Relaxed structures from a DFT study of one H2 molecule on free-standing monolayer 1H-WS2 with one S vacancy in the upper face

They can include metastable forms, forms that only their symmetry keeps from distorting, and reference structures, such as a clean host or a free molecule. Many lattices were held, and may come from another functional. Learned potentials proposed many of the starting structures, and made any amorphous part.

A sheet (2 H, 53 S and 27 W atoms), relaxed in r2SCAN+rVV10:
82
Lattice="14.2861 8.2481 0 -14.2861 8.2481 0 0 0 17" pbc="T T F"
S -0.005 0.001 5.674
S -1.605 2.733 5.776
S 1.594 2.732 5.776
S -4.77 2.753 5.827
S 4.76 2.752 5.827
S -6.354 5.502 5.837
S -3.182 5.496 5.832
S -0.005 5.502 5.818
S 3.172 5.496 5.832
S 6.343 5.502 5.836
S 9.518 5.499 5.816
S -4.767 8.25 5.843
S -1.594 8.249 5.837
S 1.584 8.25 5.838
S 4.757 8.25 5.844
S -11.126 8.269 5.776
S -7.944 8.253 5.832
S 7.934 8.254 5.832
S 11.116 8.27 5.776
S -6.354 10.997 5.836
S -3.174 10.999 5.832
S -0.005 10.995 5.828
S 3.165 10.999 5.833
S 6.343 10.998 5.838
S -1.57 13.747 5.776
S 1.561 13.746 5.777
S 4.759 13.747 5.817
W -1.521 0.877 7.285
W 1.511 0.876 7.286
W -0.005 3.631 7.341
W -11.147 6.435 7.341
W 11.138 6.435 7.34
W -0.005 14.748 7.285
W -3.17 3.647 7.378
W 3.159 3.647 7.378
W -6.353 3.667 7.394
W 6.343 3.666 7.393
W -7.952 6.42 7.389
W -4.764 6.412 7.399
W -1.59 6.407 7.389
W 1.581 6.406 7.389
W 4.755 6.412 7.399
W 7.942 6.42 7.388
W -9.551 9.167 7.378
W -6.36 9.166 7.398
W -3.177 9.171 7.399
W -0.005 9.168 7.395
W 3.167 9.171 7.399
W 6.35 9.166 7.399
W 9.541 9.167 7.378
W -4.759 11.922 7.387
W -1.58 11.935 7.378
W 1.57 11.934 7.379
W 4.749 11.922 7.389
S -4.752 2.742 8.946
S -1.543 2.663 8.894
S 1.532 2.663 8.894
S 4.742 2.742 8.945
S -9.567 5.522 8.929
S -3.168 5.477 8.949
S -0.005 5.456 8.929
S 3.158 5.476 8.949
S 9.557 5.522 8.928
S -11.217 8.25 8.894
S -7.968 8.251 8.948
S 7.958 8.251 8.948
S 11.208 8.25 8.893
S -3.165 11.021 8.948
S -0.005 11.017 8.946
S 3.156 11.021 8.949
S -1.542 13.836 8.893
S 1.531 13.836 8.894
S -6.362 5.501 8.953
S 6.352 5.501 8.952
S -4.767 8.25 8.958
S -1.589 8.242 8.953
S 1.579 8.242 8.953
S 4.757 8.249 8.958
S -6.35 11.005 8.952
S 6.34 11.005 8.953
H 0.162 16.397 10.871
H -0.345 0.201 11.326

A sheet (2 H, 53 S and 27 W atoms), relaxed in r2SCAN+rVV10:
82
Lattice="14.2861 8.2481 0 -14.2861 8.2481 0 0 0 17" pbc="T T F"
S -0.019 0.011 6.945
S -4.774 2.756 6.924
S -1.592 2.8 6.904
S -9.504 5.487 6.924
S -6.341 5.511 6.935
S -3.174 5.527 6.942
S 7.913 8.233 6.942
S 11.064 8.227 6.904
S -11.097 8.26 6.921
S 6.343 10.985 6.935
S 1.584 13.729 6.921
S 1.585 2.715 6.961
S 4.754 2.753 6.973
S 0.004 5.495 6.968
S 3.163 5.478 6.978
S 6.34 5.49 6.97
S 1.579 8.239 6.972
S 4.746 8.228 6.963
S -7.928 8.263 6.952
S -4.752 8.273 6.963
S -1.585 8.261 6.97
S -6.346 11.009 6.973
S -3.162 11.018 6.978
S -0.008 11.003 6.973
S 3.166 10.982 6.952
S -4.757 13.746 6.969
S -1.559 13.767 6.962
W -1.662 0.959 8.453
W -0.02 3.641 8.512
W 3.155 3.64 8.534
W -6.355 3.669 8.488
W -3.185 3.681 8.484
W 6.346 3.663 8.534
W -11.096 6.407 8.473
W -7.931 6.417 8.496
W -4.761 6.427 8.507
W -1.59 6.419 8.52
W 1.583 6.405 8.535
W 4.752 6.401 8.533
W 7.932 6.415 8.52
W 11.122 6.445 8.512
W -12.682 9.067 8.486
W -9.524 9.156 8.517
W -6.346 9.173 8.523
W -3.167 9.181 8.533
W 0.001 9.169 8.534
W 3.169 9.158 8.523
W 6.34 9.158 8.507
W 9.505 9.166 8.484
W -4.755 11.923 8.535
W -1.575 11.944 8.535
W 1.595 11.918 8.517
W 4.764 11.908 8.496
W 0.093 14.698 8.487
H -13.539 7.818 9.564
H 13.525 8.684 9.776
S -1.62 2.747 10.049
S -4.772 2.755 10.043
S -9.518 5.496 10.048
S 11.097 8.277 10.049
S 1.543 2.651 10.055
S -6.351 5.497 10.056
S -3.184 5.497 10.065
S -0.01 5.476 10.079
S 3.161 5.475 10.095
S 6.35 5.498 10.09
S 9.538 5.519 10.079
S -11.106 8.206 10.066
S -7.934 8.238 10.071
S -1.586 8.248 10.09
S 1.586 8.245 10.092
S 4.76 8.245 10.081
S -4.76 8.252 10.081
S 7.933 8.257 10.065
S -9.533 10.983 10.088
S -6.347 11 10.092
S -3.161 11.021 10.096
S 0.008 11.013 10.089
S 3.185 11 10.071
S 6.35 11 10.056
S -1.525 13.835 10.055
S 1.626 13.764 10.067

A sheet (2 H, 53 S and 27 W atoms), relaxed in r2SCAN+rVV10:
82
Lattice="14.2861 8.2481 0 -14.2861 8.2481 0 0 0 17" pbc="T T F"
S 0.003 0.001 5.632
S -1.597 2.732 5.732
S 1.603 2.732 5.732
S -11.118 8.269 5.732
S 11.124 8.269 5.732
S -1.562 13.746 5.732
S 1.568 13.746 5.732
S -4.762 2.752 5.783
S 4.768 2.752 5.782
S -9.519 5.499 5.773
S -6.346 5.501 5.793
S -3.174 5.495 5.787
S 0.003 5.502 5.772
S 3.18 5.495 5.787
S 6.352 5.501 5.792
S 9.525 5.499 5.773
S -4.759 8.249 5.799
S -1.586 8.249 5.793
S 1.592 8.249 5.792
S 4.765 8.249 5.799
S -7.936 8.254 5.787
S 7.943 8.254 5.788
S -6.345 10.997 5.793
S -3.166 10.999 5.788
S 0.003 10.995 5.783
S 3.172 10.999 5.787
S 6.351 10.997 5.793
W -1.513 0.876 7.242
W 1.52 0.876 7.242
W 0.003 14.746 7.242
W -3.161 3.647 7.333
W 0.003 3.631 7.296
W 3.168 3.647 7.333
W -6.345 3.666 7.35
W 6.351 3.666 7.349
W -11.139 6.434 7.296
W -7.943 6.42 7.344
W -1.583 6.406 7.343
W 1.589 6.406 7.343
W 7.949 6.42 7.344
W 11.146 6.434 7.297
W -9.543 9.167 7.333
W 0.003 9.167 7.35
W 9.55 9.167 7.334
W -4.751 11.921 7.344
W -1.572 11.934 7.334
W 1.578 11.934 7.333
W 4.757 11.921 7.344
W -4.757 6.411 7.354
W 4.763 6.411 7.354
W -6.352 9.166 7.354
W -3.169 9.17 7.354
W 3.175 9.17 7.354
W 6.358 9.166 7.354
S -1.535 2.663 8.849
S 1.541 2.664 8.849
S -11.208 8.249 8.849
S 11.215 8.249 8.85
S -1.534 13.835 8.85
S 1.54 13.834 8.849
S -4.744 2.742 8.901
S 4.75 2.742 8.901
S -9.559 5.521 8.884
S -6.354 5.501 8.908
S -3.16 5.477 8.904
S 0.003 5.456 8.884
S 3.166 5.476 8.904
S 6.36 5.501 8.908
S 9.565 5.522 8.884
S -4.759 8.249 8.914
S -1.581 8.242 8.908
S 1.587 8.242 8.908
S 4.765 8.249 8.914
S -7.96 8.251 8.904
S 7.966 8.251 8.904
S -6.342 11.005 8.908
S -3.157 11.02 8.904
S 0.003 11.016 8.901
S 3.163 11.02 8.904
S 6.347 11.005 8.909
H -14.184 8.191 10.678
H 14.143 8.325 11.368

A sheet (2 H, 53 S and 27 W atoms), relaxed in r2SCAN+rVV10:
82
Lattice="14.2861 8.2481 0 -14.2861 8.2481 0 0 0 17" pbc="T T F"
S 0.002 0.002 5.755
S -1.598 2.732 5.857
S 1.602 2.732 5.857
S -4.763 2.753 5.908
S 4.767 2.752 5.907
S -9.52 5.499 5.897
S -6.347 5.502 5.917
S -3.175 5.496 5.911
S 0.002 5.502 5.897
S 3.18 5.495 5.912
S 6.351 5.501 5.917
S 9.525 5.499 5.897
S -4.76 8.25 5.923
S -1.586 8.249 5.917
S 1.591 8.249 5.917
S 4.765 8.25 5.924
S -11.119 8.27 5.857
S -7.937 8.254 5.912
S 7.942 8.255 5.912
S 11.123 8.27 5.857
S -6.347 10.998 5.917
S -3.167 10.999 5.911
S 0.003 10.995 5.907
S 3.172 10.999 5.911
S 6.351 10.998 5.917
S -1.563 13.747 5.856
S 1.568 13.747 5.856
W -1.513 0.877 7.366
W 1.518 0.877 7.366
W 0.002 3.631 7.421
W -11.14 6.434 7.421
W 11.145 6.434 7.421
W 0.002 14.747 7.366
W -3.162 3.648 7.458
W 3.167 3.648 7.458
W -6.346 3.667 7.475
W 6.35 3.667 7.474
W -7.944 6.421 7.468
W -4.757 6.412 7.479
W -1.583 6.406 7.468
W 1.588 6.406 7.468
W 4.762 6.412 7.478
W 7.949 6.421 7.468
W -9.544 9.167 7.458
W -6.353 9.167 7.478
W -3.169 9.171 7.478
W 0.003 9.168 7.474
W 3.174 9.171 7.478
W 6.358 9.167 7.479
W 9.549 9.168 7.458
W -4.752 11.922 7.468
W -1.573 11.934 7.457
W 1.578 11.934 7.457
W 4.756 11.922 7.468
S -4.745 2.743 9.026
S -1.535 2.664 8.974
S 1.54 2.664 8.974
S 4.749 2.742 9.025
S -9.56 5.522 9.008
S -6.355 5.502 9.033
S -3.161 5.478 9.028
S 0.002 5.457 9.008
S 3.166 5.477 9.028
S 6.36 5.501 9.033
S 9.564 5.522 9.008
S -11.21 8.25 8.973
S -1.582 8.242 9.033
S 1.587 8.242 9.033
S 4.765 8.25 9.037
S 11.215 8.25 8.974
S -7.96 8.251 9.028
S -4.759 8.25 9.037
S 7.965 8.251 9.028
S -6.342 11.005 9.033
S -3.158 11.021 9.028
S 0.003 11.016 9.025
S 3.163 11.02 9.028
S 6.346 11.006 9.033
S -1.534 13.835 8.973
S 1.539 13.835 8.973
H 13.929 8.159 11.148
H -13.921 8.313 11.245
